Relaxed structures from a DFT study of CH3NHC adsorbed on Cu(111)

They can include metastable forms and reference structures, such as a clean host or a free molecule. Learned potentials proposed many of the starting structures, and made any amorphous part.

A slab (C2Cu64H4N), relaxed in rev-vdW-DF2 with the first 32 atoms held:
71
Lattice="10.2041 0 0 -5.102 8.837 0 0 0 25" pbc="T T F"
Cu 1.276 0.736 6
Cu 3.826 0.736 6
Cu 6.378 0.736 6
Cu 8.929 0.736 6
Cu 0 2.946 6
Cu 2.551 2.946 6
Cu 5.102 2.946 6
Cu 7.653 2.946 6
Cu -1.276 5.155 6
Cu 1.275 5.155 6
Cu 3.826 5.155 6
Cu 6.378 5.155 6
Cu -2.551 7.364 6
Cu 0 7.364 6
Cu 2.551 7.364 6
Cu 5.102 7.364 6
Cu 0 0 8.083
Cu 2.551 0 8.083
Cu 5.102 0 8.083
Cu 7.653 0 8.083
Cu -1.276 2.209 8.083
Cu 1.275 2.209 8.083
Cu 3.826 2.209 8.083
Cu 6.378 2.209 8.083
Cu -2.551 4.418 8.083
Cu 0 4.418 8.083
Cu 2.551 4.418 8.083
Cu 5.102 4.418 8.083
Cu -3.827 6.628 8.083
Cu -1.276 6.628 8.083
Cu 1.276 6.628 8.083
Cu 3.826 6.628 8.083
Cu 1.243 3.699 10.149
Cu 3.8 3.698 10.149
Cu -0.027 5.91 10.147
Cu 5.073 5.905 10.149
Cu -1.298 8.114 10.137
Cu 1.246 8.115 10.147
Cu 3.795 8.12 10.148
Cu -0.033 1.491 10.156
Cu 2.524 1.488 10.153
Cu 5.064 1.503 10.17
Cu 7.616 1.496 10.154
Cu -1.314 3.703 10.152
Cu 6.338 3.704 10.153
Cu -2.594 5.91 10.164
Cu 2.541 5.897 10.173
Cu -3.853 8.116 10.153
Cu 3.775 0.73 12.209
Cu 6.343 0.742 12.212
Cu 1.228 0.762 12.221
Cu 8.883 0.762 12.219
Cu 2.481 2.947 12.202
Cu -0.046 2.971 12.22
Cu 7.618 2.967 12.215
Cu -1.295 5.183 12.211
Cu 1.242 5.176 12.215
Cu -2.569 7.412 12.206
Cu -0.031 7.383 12.219
Cu 2.517 7.38 12.216
Cu 5.065 7.42 12.2
Cu 5.013 2.889 12.287
Cu 3.799 5.165 12.289
Cu 6.39 5.258 12.269
C 5.257 4.346 13.511
N 5.189 4.433 14.83
H 5.666 6.45 15.142
H 4.688 3.71 15.352
C 5.845 5.475 15.619
H 6.932 5.3 15.657
H 5.433 5.474 16.637

A slab (C2Cu64H4N), relaxed in rev-vdW-DF2 with the first 32 atoms held:
71
Lattice="10.2041 0 0 -5.102 8.837 0 0 0 25" pbc="T T F"
Cu 1.276 0.736 6
Cu 3.826 0.736 6
Cu 6.378 0.736 6
Cu 8.929 0.736 6
Cu 0 2.946 6
Cu 2.551 2.946 6
Cu 5.102 2.946 6
Cu 7.653 2.946 6
Cu -1.276 5.155 6
Cu 1.275 5.155 6
Cu 3.826 5.155 6
Cu 6.378 5.155 6
Cu -2.551 7.364 6
Cu 0 7.364 6
Cu 2.551 7.364 6
Cu 5.102 7.364 6
Cu 0 0 8.083
Cu 2.551 0 8.083
Cu 5.102 0 8.083
Cu 7.653 0 8.083
Cu -1.276 2.209 8.083
Cu 1.275 2.209 8.083
Cu 3.826 2.209 8.083
Cu 6.378 2.209 8.083
Cu -2.551 4.418 8.083
Cu 0 4.418 8.083
Cu 2.551 4.418 8.083
Cu 5.102 4.418 8.083
Cu -3.827 6.628 8.083
Cu -1.276 6.628 8.083
Cu 1.276 6.628 8.083
Cu 3.826 6.628 8.083
Cu -0.031 1.492 10.149
Cu 5.079 1.485 10.137
Cu 7.623 1.487 10.147
Cu 2.518 5.909 10.148
Cu 5.076 5.91 10.149
Cu -3.854 8.116 10.149
Cu 1.248 8.118 10.148
Cu 2.524 1.489 10.153
Cu -1.313 3.705 10.152
Cu 1.243 3.701 10.156
Cu 3.8 3.697 10.153
Cu 6.34 3.71 10.164
Cu -2.59 5.915 10.153
Cu -0.039 5.912 10.154
Cu -1.321 8.118 10.17
Cu 3.817 8.107 10.173
Cu 1.239 0.796 12.202
Cu 3.806 0.784 12.209
Cu 6.346 0.754 12.219
Cu 8.893 0.755 12.215
Cu 5.051 2.937 12.206
Cu 7.619 2.949 12.211
Cu -0.046 2.973 12.22
Cu 2.505 2.974 12.221
Cu -1.312 5.175 12.215
Cu 1.23 5.182 12.219
Cu 3.76 5.159 12.201
Cu -0.022 7.391 12.212
Cu 2.52 7.386 12.216
Cu 6.294 5.092 12.269
Cu 5.079 7.383 12.289
Cu -2.548 7.47 12.287
C -3.687 6.529 13.511
N 6.409 6.543 14.83
H 4.888 5.136 15.161
H -3.426 7.34 15.353
H 6.524 4.586 15.621
C 5.84 5.449 15.616
H 5.667 5.791 16.645

A slab (C2Cu64H4N), relaxed in rev-vdW-DF2 with the first 32 atoms held:
71
Lattice="10.2041 0 0 -5.102 8.837 0 0 0 25" pbc="T T F"
Cu 1.276 0.736 6
Cu 3.826 0.736 6
Cu 6.378 0.736 6
Cu 8.929 0.736 6
Cu 0 2.946 6
Cu 2.551 2.946 6
Cu 5.102 2.946 6
Cu 7.653 2.946 6
Cu -1.276 5.155 6
Cu 1.275 5.155 6
Cu 3.826 5.155 6
Cu 6.378 5.155 6
Cu -2.551 7.364 6
Cu 0 7.364 6
Cu 2.551 7.364 6
Cu 5.102 7.364 6
Cu 0 0 8.083
Cu 2.551 0 8.083
Cu 5.102 0 8.083
Cu 7.653 0 8.083
Cu -1.276 2.209 8.083
Cu 1.275 2.209 8.083
Cu 3.826 2.209 8.083
Cu 6.378 2.209 8.083
Cu -2.551 4.418 8.083
Cu 0 4.418 8.083
Cu 2.551 4.418 8.083
Cu 5.102 4.418 8.083
Cu -3.827 6.628 8.083
Cu -1.276 6.628 8.083
Cu 1.276 6.628 8.083
Cu 3.826 6.628 8.083
Cu -0.03 1.487 10.147
Cu 2.52 1.492 10.149
Cu 7.63 1.485 10.137
Cu -2.577 5.909 10.149
Cu 5.069 5.908 10.148
Cu -1.303 8.115 10.149
Cu 3.799 8.118 10.148
Cu 5.075 1.489 10.153
Cu -1.313 3.71 10.164
Cu 1.238 3.705 10.152
Cu 3.794 3.701 10.156
Cu 6.351 3.697 10.153
Cu -0.039 5.915 10.153
Cu 2.513 5.912 10.154
Cu -3.836 8.107 10.173
Cu 1.23 8.118 10.17
Cu 1.24 0.754 12.215
Cu 3.79 0.796 12.202
Cu 6.357 0.784 12.209
Cu 8.897 0.754 12.219
Cu -0.034 2.949 12.211
Cu 7.602 2.937 12.206
Cu 2.506 2.972 12.22
Cu 5.056 2.974 12.221
Cu 1.239 5.175 12.215
Cu 3.782 5.182 12.219
Cu 6.311 5.159 12.201
Cu 2.529 7.391 12.212
Cu 5.071 7.386 12.216
Cu -1.359 5.092 12.268
Cu -2.574 7.383 12.289
Cu 0.004 7.47 12.288
C -1.135 6.528 13.511
N -1.243 6.54 14.83
H -2.77 5.14 15.163
H -0.871 7.335 15.354
H -1.136 4.58 15.616
C -1.816 5.447 15.616
H -1.983 5.788 16.645

A slab (C2Cu64H4N), relaxed in rev-vdW-DF2 with the first 32 atoms held:
71
Lattice="10.2041 0 0 -5.102 8.837 0 0 0 25" pbc="T T F"
Cu 1.276 0.736 6
Cu 3.826 0.736 6
Cu 6.378 0.736 6
Cu 8.929 0.736 6
Cu 0 2.946 6
Cu 2.551 2.946 6
Cu 5.102 2.946 6
Cu 7.653 2.946 6
Cu -1.276 5.155 6
Cu 1.275 5.155 6
Cu 3.826 5.155 6
Cu 6.378 5.155 6
Cu -2.551 7.364 6
Cu 0 7.364 6
Cu 2.551 7.364 6
Cu 5.102 7.364 6
Cu 0 0 8.083
Cu 2.551 0 8.083
Cu 5.102 0 8.083
Cu 7.653 0 8.083
Cu -1.276 2.209 8.083
Cu 1.275 2.209 8.083
Cu 3.826 2.209 8.083
Cu 6.378 2.209 8.083
Cu -2.551 4.418 8.083
Cu 0 4.418 8.083
Cu 2.551 4.418 8.083
Cu 5.102 4.418 8.083
Cu -3.827 6.628 8.083
Cu -1.276 6.628 8.083
Cu 1.276 6.628 8.083
Cu 3.826 6.628 8.083
Cu 2.522 1.494 10.149
Cu 5.064 1.493 10.143
Cu 7.616 1.483 10.142
Cu 6.348 3.703 10.147
Cu -0.028 5.911 10.147
Cu 5.075 5.911 10.128
Cu -1.316 8.116 10.145
Cu 1.242 8.114 10.145
Cu -0.031 1.49 10.152
Cu -1.306 3.699 10.152
Cu 1.245 3.697 10.154
Cu 3.801 3.717 10.17
Cu -2.595 5.901 10.163
Cu 2.539 5.904 10.165
Cu -3.872 8.112 10.173
Cu 3.807 8.111 10.157
Cu 1.236 0.776 12.209
Cu 3.78 0.755 12.216
Cu 6.33 0.759 12.216
Cu 8.881 0.777 12.21
Cu 5.057 2.933 12.205
Cu 7.629 2.947 12.207
Cu -0.033 2.971 12.227
Cu 2.511 2.972 12.217
Cu -1.302 5.171 12.211
Cu 1.238 5.178 12.213
Cu -2.58 7.393 12.209
Cu -0.05 7.385 12.216
Cu 2.476 7.403 12.204
Cu 6.367 5.115 12.254
Cu 3.783 5.18 12.296
Cu 5.026 7.445 12.297
C 5.222 5.979 13.528
N 5.204 5.903 14.849
H 5.709 3.892 15.155
H 4.743 6.644 15.381
C 5.89 4.87 15.624
H 6.976 5.057 15.633
H 5.506 4.871 16.652

A slab (C2Cu64H4N), relaxed in rev-vdW-DF2 with the first 32 atoms held:
71
Lattice="10.2041 0 0 -5.102 8.837 0 0 0 25" pbc="T T F"
Cu 1.276 0.736 6
Cu 3.826 0.736 6
Cu 6.378 0.736 6
Cu 8.929 0.736 6
Cu 0 2.946 6
Cu 2.551 2.946 6
Cu 5.102 2.946 6
Cu 7.653 2.946 6
Cu -1.276 5.155 6
Cu 1.275 5.155 6
Cu 3.826 5.155 6
Cu 6.378 5.155 6
Cu -2.551 7.364 6
Cu 0 7.364 6
Cu 2.551 7.364 6
Cu 5.102 7.364 6
Cu 0 0 8.083
Cu 2.551 0 8.083
Cu 5.102 0 8.083
Cu 7.653 0 8.083
Cu -1.276 2.209 8.083
Cu 1.275 2.209 8.083
Cu 3.826 2.209 8.083
Cu 6.378 2.209 8.083
Cu -2.551 4.418 8.083
Cu 0 4.418 8.083
Cu 2.551 4.418 8.083
Cu 5.102 4.418 8.083
Cu -3.827 6.628 8.083
Cu -1.276 6.628 8.083
Cu 1.276 6.628 8.083
Cu 3.826 6.628 8.083
Cu -0.035 1.491 10.149
Cu 5.067 1.492 10.129
Cu -1.304 3.696 10.145
Cu -2.575 5.905 10.144
Cu -0.028 5.909 10.145
Cu 2.517 5.912 10.148
Cu 2.536 1.481 10.17
Cu 7.602 1.488 10.168
Cu 1.255 3.693 10.153
Cu 3.811 3.693 10.164
Cu 6.344 3.705 10.154
Cu 5.072 5.91 10.154
Cu -3.857 8.117 10.154
Cu -1.311 8.121 10.159
Cu 1.236 8.134 10.166
Cu 3.793 8.12 10.154
Cu 1.22 0.753 12.214
Cu 8.88 0.759 12.218
Cu -0.031 2.963 12.214
Cu 2.511 2.97 12.223
Cu 7.647 2.989 12.204
Cu -1.308 5.172 12.214
Cu 1.244 5.172 12.214
Cu 3.784 5.196 12.214
Cu 6.349 5.209 12.206
Cu -0.041 7.344 12.205
Cu -2.611 7.364 12.208
Cu 2.508 7.393 12.216
Cu 5.052 7.394 12.227
Cu 3.751 0.668 12.291
Cu 6.317 0.765 12.29
Cu 5.118 3.051 12.268
C 4.862 1.63 13.519
N 4.972 1.619 14.837
H 6.544 2.964 15.191
H 4.598 0.824 15.361
C 5.566 2.701 15.621
H 4.921 3.593 15.587
H 5.69 2.371 16.66
